Relaxed structures from a DFT study of Ti on Si's site at the Si core of the Frank partial of vacancy type in SiC (P63mc)

They can include metastable forms and reference structures, such as a clean host or a free molecule. Learned potentials proposed many of the starting structures, and made any amorphous part.

The defect in the dipole's cell (C360Si359Ti), relaxed in r2SCAN:
720
Lattice="15.9459 -19.0004 0.0069 16.0182 19.0004 0.1043 0 0 12.3107" pbc="T T T"
C 15.935 -9.074 0.032
Si 19.472 -8.434 0.048
C 14.196 -6.49 0.05
C 21.252 -8.995 0.052
Si 24.797 -8.04 0.065
C 19.481 -6.545 0.068
Si 15.982 -5.93 0.066
Si 21.234 -5.865 0.07
C 16.033 -4.059 0.099
C 21.251 -3.998 0.087
C 10.711 -3.708 0.066
Si 17.796 -3.436 0.102
Si 12.55 -3.337 0.099
C 17.876 -1.562 0.138
Si 21.339 -0.91 0.117
C 8.988 2.863 0.119
C 19.473 3.429 0.133
Si 21.227 4.007 0.118
Si 16.027 4.058 0.143
C 10.687 5.604 0.114
Si 7.116 5.746 0.066
C 16.007 5.932 0.118
C 21.266 5.863 0.096
Si 12.456 6.375 0.116
Si 17.767 6.575 0.109
C 7.126 7.654 0.065
C 12.467 8.253 0.096
C 17.767 8.466 0.089
Si 10.658 8.681 0.086
Si 15.99 9.079 0.09
C 10.662 10.564 0.067
C 12.693 -1.511 0.18
Si 10.982 -0.87 0.231
Si 16.134 -0.933 0.15
C 16.122 0.932 0.18
C 21.191 0.912 0.198
Si 14.387 1.551 0.199
Si 19.491 1.558 0.169
C 14.29 3.41 0.156
Si 10.732 3.745 0.151
C 11.044 0.918 0.289
Si 9.224 1.023 0.396
Si 6.355 0.231 1.224
C 4.493 -0.357 1.349
C 8 -3.318 1.407
Si 4.458 -2.305 1.422
Si 0.792 0.324 1.435
C 25.306 0.412 1.356
C 16.783 -16.753 1.477
C 18.617 -14.2 1.523
C 13.229 -14.043 1.509
Si 15.028 -13.49 1.519
Si 20.405 -13.518 1.549
C 15.039 -11.572 1.546
C 9.726 -11.109 1.523
Si 13.281 -10.828 1.54
C 7.944 -8.389 1.505
Si 11.512 -8.15 1.541
C 6.166 -5.674 1.479
Si 7.971 -5.224 1.464
C 2.63 -2.901 1.45
Si 24.24 -1.12 1.499
Si 27.204 0.528 1.523
C 6.349 2.286 1.48
Si 2.664 2.878 1.474
C 20.4 -11.587 1.575
Si 18.607 -10.996 1.563
C 18.598 -9.094 1.581
C 13.264 -8.934 1.557
C 23.924 -8.746 1.602
Si 16.829 -8.456 1.577
Si 22.117 -8.304 1.595
C 16.846 -6.566 1.601
C 22.118 -6.433 1.608
C 11.52 -6.267 1.557
Si 18.612 -5.934 1.61
Si 13.34 -5.833 1.59
Si 23.864 -5.706 1.602
C 18.651 -4.06 1.636
C 13.4 -3.984 1.634
C 23.843 -3.88 1.6
Si 15.184 -3.418 1.643
Si 20.401 -3.397 1.634
Si 9.818 -3.012 1.608
Si 25.507 -2.986 1.589
C 29.114 -2.935 1.578
C 30.898 -0.307 1.553
C 27.362 2.51 1.581
Si 29.184 3.023 1.589
Si 8.037 3.307 1.631
C 22.059 3.377 1.648
Si 23.856 3.762 1.593
C 8.028 5.218 1.618
C 23.925 5.627 1.603
Si 25.743 5.987 1.611
Si 9.775 6.097 1.645
Si 20.412 6.511 1.639
C 9.796 7.981 1.628
Si 7.981 8.374 1.606
C 15.122 8.424 1.633
C 20.416 8.393 1.622
Si 23.993 8.719 1.614
Si 13.328 8.941 1.63
Si 18.654 9.079 1.624
C 13.319 10.841 1.61
C 18.641 10.978 1.608
Si 11.511 11.298 1.604
Si 22.202 11.415 1.604
Si 16.858 11.634 1.606
C 11.497 13.214 1.593
C 16.842 13.556 1.588
Si 13.22 14.088 1.588
Si 18.64 14.174 1.58
Si 14.976 16.755 1.565
C 15.28 -1.553 1.688
C 20.502 -1.535 1.669
Si 13.551 -0.915 1.717
Si 18.735 -0.931 1.679
C 13.568 0.926 1.749
C 18.695 0.933 1.727
Si 22.117 1.521 1.679
Si 16.956 1.564 1.719
C 11.678 3.321 1.702
C 16.891 3.441 1.685
Si 13.408 3.99 1.691
Si 18.635 4.061 1.674
C 13.37 5.842 1.659
C 18.637 5.936 1.651
Si 15.123 6.537 1.653
C 9.951 -1.18 1.799
Si 11.828 1.506 1.803
C 8.765 -0.07 2.043
C 7.283 -0.56 2.61
Si 7.181 -2.51 2.901
Si 3.567 0.306 2.922
C 14.043 -16.694 3.018
Si 15.874 -16.098 3.022
Si 8.846 -7.851 3.043
C 8.833 -5.951 3.021
Si 5.314 -4.947 3.01
C 5.347 -3.003 2.971
C 1.721 -0.324 2.963
Ti 24.382 1.059 2.986
C 3.587 2.238 3.003
Si 5.404 2.908 3.028
C 15.912 -14.173 3.052
Si 17.711 -13.556 3.065
Si 12.37 -13.313 3.052
C 17.716 -11.636 3.095
C 12.376 -11.395 3.074
Si 15.94 -10.97 3.089
Si 21.263 -10.884 3.122
Si 10.632 -10.576 3.064
C 15.935 -9.074 3.109
C 21.252 -8.995 3.129
C 10.598 -8.682 3.073
Si 14.177 -8.368 3.102
Si 19.474 -8.431 3.125
Si 24.797 -8.039 3.142
C 14.197 -6.489 3.127
C 19.486 -6.54 3.146
C 24.799 -6.166 3.139
Si 15.983 -5.929 3.143
Si 21.241 -5.857 3.149
Si 10.661 -5.573 3.095
Si 26.524 -5.27 3.137
C 10.71 -3.709 3.143
Si 23.01 -3.295 3.141
C 26.497 -3.334 3.131
Si 28.17 -2.331 3.115
C 23.215 -1.346 3.128
C 28.081 -0.275 3.079
Si 29.972 0.354 3.094
C 24.649 3.056 3.129
Si 26.517 3.279 3.131
C 5.382 4.872 3.081
C 26.587 5.218 3.148
Si 7.116 5.746 3.144
Si 23.074 6.323 3.147
C 7.126 7.655 3.142
C 10.662 10.564 3.145
C 21.304 10.847 3.145
C 15.974 10.982 3.149
Si 14.175 11.552 3.145
Si 19.539 11.587 3.143
C 14.149 13.494 3.129
C 19.529 13.508 3.123
Si 15.931 14.188 3.124
C 15.906 16.117 3.106
Si 17.73 16.751 3.092
C 16.034 -4.058 3.176
C 21.268 -3.981 3.166
Si 17.798 -3.435 3.179
Si 12.55 -3.337 3.177
C 17.879 -1.561 3.214
Si 16.136 -0.934 3.227
Si 21.379 -0.894 3.204
C 8.988 2.863 3.196
C 14.292 3.41 3.234
C 19.488 3.429 3.217
Si 10.732 3.745 3.229
Si 21.244 3.991 3.202
Si 16.03 4.058 3.222
C 10.687 5.604 3.192
C 16.008 5.932 3.196
C 21.274 5.852 3.18
Si 12.456 6.375 3.193
Si 17.768 6.574 3.187
C 23.075 8.201 3.151
C 12.466 8.254 3.173
C 17.767 8.465 3.167
Si 10.658 8.681 3.164
Si 21.321 8.956 3.157
Si 15.99 9.079 3.167
C 12.692 -1.512 3.257
Si 10.981 -0.871 3.308
C 16.126 0.931 3.258
C 21.331 0.941 3.3
Si 14.39 1.551 3.277
Si 19.562 1.566 3.26
C 11.043 0.918 3.367
Si 9.223 1.023 3.473
Si 6.355 0.231 4.302
C 4.493 -0.356 4.427
Si 7.971 -5.224 4.542
C 7.999 -3.318 4.485
C 2.63 -2.901 4.528
Si 4.458 -2.305 4.499
Si 0.794 0.324 4.514
C 16.784 -16.753 4.555
C 18.617 -14.2 4.6
C 13.231 -14.041 4.587
Si 15.029 -13.489 4.595
Si 20.405 -13.518 4.627
C 15.04 -11.571 4.622
C 9.728 -11.105 4.6
Si 18.607 -10.995 4.64
Si 13.282 -10.828 4.616
C 13.264 -8.934 4.633
C 7.944 -8.388 4.582
Si 11.512 -8.15 4.618
C 11.52 -6.267 4.634
C 6.165 -5.674 4.557
C 30.903 -0.307 4.635
C 25.386 0.362 4.631
Si 27.246 0.509 4.629
C 6.348 2.286 4.558
Si 2.664 2.878 4.551
Si 14.978 16.755 4.644
C 20.4 -11.587 4.652
C 18.599 -9.094 4.657
C 23.924 -8.745 4.679
Si 16.83 -8.456 4.654
Si 22.117 -8.304 4.672
C 16.847 -6.566 4.678
C 22.118 -6.434 4.685
Si 18.613 -5.933 4.687
Si 13.34 -5.833 4.667
Si 23.864 -5.709 4.678
C 18.654 -4.059 4.711
C 13.4 -3.984 4.711
C 23.846 -3.884 4.679
Si 15.184 -3.418 4.72
Si 20.404 -3.395 4.711
Si 9.818 -3.012 4.685
Si 25.512 -2.998 4.68
C 29.116 -2.935 4.658
C 20.51 -1.531 4.738
Si 24.272 -1.124 4.701
C 27.372 2.508 4.664
Si 29.189 3.024 4.667
Si 8.037 3.307 4.709
Si 23.871 3.793 4.672
C 8.028 5.218 4.695
C 23.927 5.643 4.683
C 13.37 5.842 4.736
C 18.639 5.934 4.729
Si 25.748 5.994 4.688
Si 9.775 6.097 4.722
Si 15.123 6.537 4.731
Si 20.414 6.51 4.717
C 9.796 7.982 4.705
Si 7.981 8.374 4.683
C 15.122 8.424 4.71
C 20.416 8.393 4.699
Si 23.993 8.721 4.691
Si 13.328 8.942 4.708
Si 18.654 9.079 4.702
C 13.319 10.842 4.688
C 18.641 10.978 4.685
Si 11.51 11.298 4.682
Si 22.202 11.416 4.682
Si 16.858 11.634 4.684
C 11.497 13.215 4.671
C 16.842 13.556 4.666
Si 13.221 14.088 4.666
Si 18.64 14.174 4.658
C 15.279 -1.554 4.763
Si 13.551 -0.916 4.793
Si 18.742 -0.932 4.751
C 13.568 0.926 4.824
C 18.717 0.933 4.794
Si 16.968 1.564 4.788
C 11.678 3.321 4.779
C 16.895 3.44 4.762
C 22.082 3.368 4.758
Si 13.408 3.99 4.768
Si 18.64 4.059 4.756
C 9.951 -1.18 4.877
Si 11.828 1.506 4.879
Si 22.182 1.529 4.915
C 8.764 -0.07 5.121
C 7.283 -0.56 5.688
C 5.347 -3.002 6.049
Si 7.182 -2.51 5.979
C 1.722 -0.324 6.042
Si 3.568 0.306 6.001
Si 24.536 1.26 5.989
C 14.045 -16.693 6.098
Si 15.875 -16.097 6.101
C 15.913 -14.172 6.13
Si 17.712 -13.555 6.143
Si 12.38 -13.3 6.13
Si 10.635 -10.572 6.142
Si 8.846 -7.85 6.12
C 8.833 -5.95 6.098
Si 5.314 -4.947 6.088
C 3.587 2.238 6.081
Si 5.404 2.908 6.106
C 17.716 -11.636 6.172
C 12.382 -11.387 6.152
Si 15.941 -10.97 6.166
Si 21.263 -10.885 6.199
C 15.935 -9.074 6.186
C 21.252 -8.995 6.206
C 10.599 -8.68 6.151
Si 14.177 -8.368 6.179
Si 19.473 -8.434 6.203
Si 24.798 -8.04 6.219
C 14.197 -6.489 6.203
C 19.482 -6.545 6.223
C 24.8 -6.166 6.217
Si 15.983 -5.93 6.22
Si 21.236 -5.864 6.227
Si 10.661 -5.573 6.173
Si 26.526 -5.27 6.22
C 21.255 -3.996 6.243
C 10.71 -3.709 6.22
Si 22.993 -3.318 6.225
C 26.503 -3.34 6.218
Si 28.174 -2.333 6.198
C 23.159 -1.424 6.214
C 28.105 -0.276 6.172
Si 29.98 0.353 6.181
C 24.696 3.087 6.198
Si 26.547 3.321 6.208
C 5.382 4.872 6.158
C 26.599 5.243 6.225
Si 7.116 5.746 6.221
Si 23.072 6.331 6.226
C 7.126 7.654 6.22
C 23.075 8.206 6.229
C 17.767 8.466 6.244
Si 10.658 8.681 6.242
Si 21.32 8.958 6.235
Si 15.99 9.079 6.245
C 10.662 10.564 6.223
C 21.304 10.849 6.223
C 15.974 10.982 6.226
Si 14.175 11.552 6.223
Si 19.538 11.588 6.221
C 14.148 13.494 6.208
C 19.529 13.508 6.201
Si 15.931 14.188 6.203
C 15.907 16.117 6.185
Si 17.731 16.751 6.17
C 16.034 -4.059 6.252
Si 17.797 -3.435 6.255
Si 12.55 -3.337 6.254
C 17.879 -1.562 6.285
C 12.692 -1.512 6.333
Si 16.136 -0.934 6.301
Si 21.366 -0.91 6.293
C 16.129 0.931 6.326
Si 14.391 1.55 6.349
Si 19.548 1.556 6.349
C 8.987 2.863 6.273
C 14.292 3.41 6.31
C 19.49 3.425 6.299
Si 10.732 3.745 6.305
Si 21.244 3.997 6.294
Si 16.03 4.058 6.297
C 10.687 5.604 6.269
C 16.008 5.931 6.272
C 21.272 5.856 6.26
Si 12.455 6.375 6.271
Si 17.768 6.574 6.264
C 12.466 8.254 6.251
Si 10.981 -0.871 6.385
C 11.042 0.918 6.443
C 21.294 0.919 6.416
Si 9.222 1.023 6.55
Si 6.355 0.231 7.38
C 4.494 -0.356 7.505
C 16.784 -16.753 7.633
C 6.166 -5.673 7.634
Si 7.971 -5.224 7.619
C 8 -3.317 7.563
C 2.63 -2.901 7.606
Si 4.459 -2.305 7.577
Si 0.795 0.324 7.594
C 25.266 0.464 7.596
C 6.349 2.286 7.636
Si 2.664 2.878 7.63
C 18.617 -14.2 7.678
C 13.233 -14.038 7.664
Si 15.03 -13.488 7.674
Si 20.405 -13.518 7.704
C 15.041 -11.57 7.7
C 20.4 -11.587 7.73
C 9.729 -11.1 7.678
Si 18.606 -10.996 7.718
Si 13.284 -10.824 7.695
C 18.598 -9.096 7.735
C 13.265 -8.932 7.711
Si 16.829 -8.457 7.732
C 7.945 -8.386 7.66
Si 11.513 -8.149 7.696
C 11.52 -6.266 7.712
Si 13.339 -5.833 7.745
C 29.116 -2.936 7.739
Si 24.232 -1.099 7.729
C 30.905 -0.307 7.717
Si 27.197 0.528 7.68
C 27.368 2.519 7.739
Si 29.189 3.025 7.745
C 16.842 13.556 7.744
Si 13.22 14.087 7.745
Si 18.64 14.174 7.736
Si 14.978 16.754 7.724
C 23.924 -8.747 7.757
Si 22.118 -8.306 7.75
C 16.844 -6.567 7.756
C 22.118 -6.437 7.763
Si 18.61 -5.936 7.765
Si 23.867 -5.712 7.759
C 18.647 -4.063 7.789
C 13.399 -3.984 7.788
C 23.847 -3.892 7.759
Si 15.183 -3.418 7.796
Si 20.396 -3.403 7.789
Si 9.819 -3.012 7.763
Si 25.5 -2.976 7.756
C 15.279 -1.554 7.838
C 20.49 -1.543 7.819
Si 18.731 -0.935 7.83
Si 8.037 3.307 7.787
C 16.89 3.44 7.839
C 22.087 3.364 7.835
Si 23.875 3.801 7.751
Si 13.407 3.99 7.844
Si 18.635 4.059 7.832
C 8.028 5.218 7.773
C 23.93 5.647 7.755
C 13.369 5.841 7.813
C 18.637 5.935 7.806
Si 25.751 6.002 7.767
Si 9.775 6.096 7.8
Si 15.123 6.538 7.807
Si 20.411 6.513 7.795
C 9.796 7.981 7.783
Si 7.981 8.374 7.761
C 15.122 8.424 7.787
C 20.415 8.395 7.777
Si 23.993 8.724 7.769
Si 13.328 8.941 7.785
Si 18.654 9.08 7.779
C 13.319 10.841 7.766
C 18.641 10.978 7.763
Si 11.511 11.297 7.761
Si 22.202 11.417 7.759
Si 16.858 11.634 7.762
C 11.498 13.212 7.751
Si 13.551 -0.916 7.869
C 13.566 0.926 7.898
C 18.692 0.929 7.872
Si 16.955 1.564 7.865
C 11.677 3.321 7.856
C 9.952 -1.18 7.954
Si 11.827 1.506 7.955
Si 22.165 1.519 8.01
C 8.766 -0.07 8.199
C 7.284 -0.56 8.766
C 5.347 -3.002 9.126
Si 7.182 -2.51 9.057
C 1.723 -0.325 9.12
Si 3.568 0.306 9.079
Si 24.464 1.283 9.065
C 14.041 -16.693 9.175
Si 15.873 -16.098 9.178
C 15.912 -14.173 9.208
Si 17.711 -13.556 9.221
Si 12.38 -13.299 9.208
C 17.716 -11.637 9.25
C 12.382 -11.385 9.23
Si 15.941 -10.97 9.245
Si 10.635 -10.571 9.221
C 10.599 -8.679 9.229
Si 8.846 -7.85 9.199
C 8.833 -5.95 9.177
Si 5.314 -4.947 9.166
C 28.059 -0.272 9.235
C 3.587 2.238 9.159
Si 5.404 2.908 9.184
C 5.382 4.872 9.236
Si 17.731 16.751 9.248
Si 21.263 -10.885 9.277
C 15.935 -9.074 9.264
C 21.252 -8.996 9.284
Si 14.177 -8.368 9.257
Si 19.472 -8.435 9.281
Si 24.798 -8.042 9.298
C 14.196 -6.489 9.282
C 19.481 -6.546 9.301
C 24.801 -6.171 9.296
Si 15.981 -5.93 9.298
Si 21.235 -5.866 9.304
Si 10.662 -5.573 9.251
Si 26.522 -5.268 9.295
C 16.03 -4.06 9.33
C 21.253 -4 9.32
C 10.711 -3.708 9.298
Si 17.793 -3.437 9.333
Si 12.551 -3.337 9.332
Si 22.99 -3.315 9.295
C 26.495 -3.338 9.292
Si 28.161 -2.333 9.272
C 23.149 -1.42 9.278
Si 29.963 0.355 9.252
C 24.693 3.101 9.272
Si 26.54 3.323 9.286
C 26.599 5.246 9.302
C 10.687 5.604 9.347
Si 7.116 5.746 9.299
C 16.006 5.932 9.349
C 21.27 5.857 9.334
Si 23.071 6.33 9.304
Si 12.456 6.374 9.348
Si 17.766 6.575 9.341
C 7.126 7.654 9.298
C 23.075 8.205 9.306
C 12.467 8.253 9.328
C 17.766 8.467 9.321
Si 10.659 8.68 9.32
Si 21.32 8.959 9.312
Si 15.99 9.08 9.322
C 10.663 10.561 9.3
C 21.304 10.849 9.3
C 15.974 10.982 9.304
Si 14.175 11.552 9.301
Si 19.538 11.588 9.298
C 14.149 13.493 9.286
C 19.529 13.508 9.279
Si 15.931 14.188 9.28
C 15.907 16.116 9.263
C 17.869 -1.565 9.363
C 12.694 -1.511 9.411
Si 16.13 -0.934 9.379
Si 21.35 -0.911 9.365
C 16.115 0.931 9.402
Si 14.383 1.551 9.426
Si 19.518 1.555 9.423
C 8.988 2.863 9.351
C 14.288 3.41 9.387
C 19.482 3.426 9.373
Si 10.732 3.745 9.383
Si 21.239 3.996 9.366
Si 16.025 4.059 9.374
Si 10.983 -0.871 9.463
C 11.044 0.918 9.521
C 21.244 0.916 9.485
Si 9.224 1.023 9.628
Si 6.356 0.231 10.458
C 8 -3.317 10.64
C 4.494 -0.357 10.583
C 16.783 -16.753 10.711
C 13.23 -14.04 10.742
C 7.944 -8.387 10.738
C 6.166 -5.673 10.712
Si 7.971 -5.224 10.697
C 2.63 -2.901 10.684
Si 4.459 -2.305 10.655
Si 0.791 0.324 10.669
C 25.233 0.474 10.655
C 6.349 2.286 10.714
Si 2.664 2.878 10.707
C 18.616 -14.2 10.756
Si 15.029 -13.49 10.752
Si 20.405 -13.518 10.782
C 15.04 -11.571 10.778
C 20.4 -11.588 10.808
C 9.729 -11.101 10.756
Si 18.606 -10.996 10.796
Si 13.283 -10.825 10.773
C 18.597 -9.096 10.814
C 13.265 -8.932 10.79
C 23.924 -8.747 10.835
Si 16.828 -8.458 10.81
Si 22.118 -8.306 10.828
Si 11.513 -8.149 10.775
C 16.843 -6.568 10.834
C 22.118 -6.437 10.841
C 11.52 -6.267 10.791
Si 18.608 -5.937 10.842
Si 13.339 -5.833 10.823
Si 23.866 -5.711 10.834
C 23.844 -3.892 10.833
Si 9.819 -3.012 10.841
Si 25.495 -2.972 10.83
C 29.113 -2.935 10.812
Si 24.222 -1.094 10.786
C 30.896 -0.307 10.788
Si 27.171 0.531 10.755
C 27.361 2.518 10.815
Si 29.183 3.023 10.822
Si 23.869 3.797 10.827
C 23.927 5.645 10.833
Si 25.749 5.999 10.845
Si 7.981 8.374 10.839
Si 23.992 8.721 10.847
C 13.319 10.84 10.843
C 18.641 10.979 10.841
Si 11.511 11.297 10.837
Si 22.202 11.416 10.838
Si 16.858 11.634 10.839
C 11.498 13.212 10.826
C 16.843 13.556 10.822
Si 13.219 14.088 10.821
Si 18.64 14.174 10.814
Si 14.975 16.754 10.799
C 18.644 -4.064 10.867
C 13.399 -3.983 10.867
Si 15.184 -3.418 10.876
Si 20.392 -3.406 10.863
C 15.28 -1.553 10.92
C 20.478 -1.548 10.892
Si 13.552 -0.915 10.949
Si 18.721 -0.935 10.905
C 18.661 0.928 10.942
Si 16.937 1.564 10.939
Si 8.037 3.306 10.864
C 11.677 3.321 10.934
C 16.884 3.441 10.914
C 22.079 3.366 10.903
Si 13.407 3.99 10.923
Si 18.628 4.062 10.905
C 8.028 5.217 10.851
C 13.369 5.841 10.892
C 18.634 5.937 10.882
Si 9.776 6.096 10.878
Si 15.123 6.537 10.886
Si 20.409 6.516 10.869
C 9.796 7.98 10.861
C 15.122 8.423 10.865
C 20.414 8.397 10.853
Si 13.328 8.941 10.863
Si 18.653 9.081 10.857
C 9.952 -1.18 11.032
C 13.568 0.927 10.98
Si 11.828 1.506 11.035
Si 22.136 1.515 11.048
C 8.766 -0.07 11.276
C 7.284 -0.56 11.843
Si 7.182 -2.51 12.134
Si 5.314 -4.947 12.244
C 5.347 -3.003 12.204
C 1.721 -0.325 12.196
Si 3.567 0.306 12.155
Si 24.421 1.269 12.169
C 3.586 2.238 12.237
C 14.039 -16.694 12.251
Si 15.872 -16.099 12.255
C 15.911 -14.173 12.286
Si 17.711 -13.556 12.299
Si 12.376 -13.303 12.285
C 17.716 -11.636 12.328
C 12.381 -11.388 12.307
Si 15.94 -10.97 12.323
Si 10.633 -10.575 12.299
C 10.599 -8.681 12.307
Si 14.177 -8.368 12.336
Si 8.846 -7.851 12.277
C 8.833 -5.95 12.254
Si 10.662 -5.573 12.329
Si 28.163 -2.332 12.347
C 23.137 -1.42 12.337
C 28.067 -0.273 12.306
Si 29.964 0.354 12.325
Si 5.404 2.908 12.261
C 24.689 3.089 12.346
C 5.382 4.872 12.314
C 15.906 16.117 12.339
Si 17.73 16.751 12.325
Si 21.263 -10.885 12.355
C 24.799 -6.166 12.375
Si 26.524 -5.27 12.369
Si 22.985 -3.316 12.364
C 26.498 -3.341 12.363
Si 26.531 3.315 12.36
C 26.596 5.239 12.38
Si 23.071 6.323 12.383
C 23.075 8.201 12.385
Si 21.32 8.956 12.39
C 21.304 10.848 12.378
C 15.974 10.982 12.382
Si 14.175 11.552 12.378
Si 19.539 11.587 12.376
C 14.148 13.493 12.362
C 19.53 13.508 12.356
Si 15.93 14.188 12.357
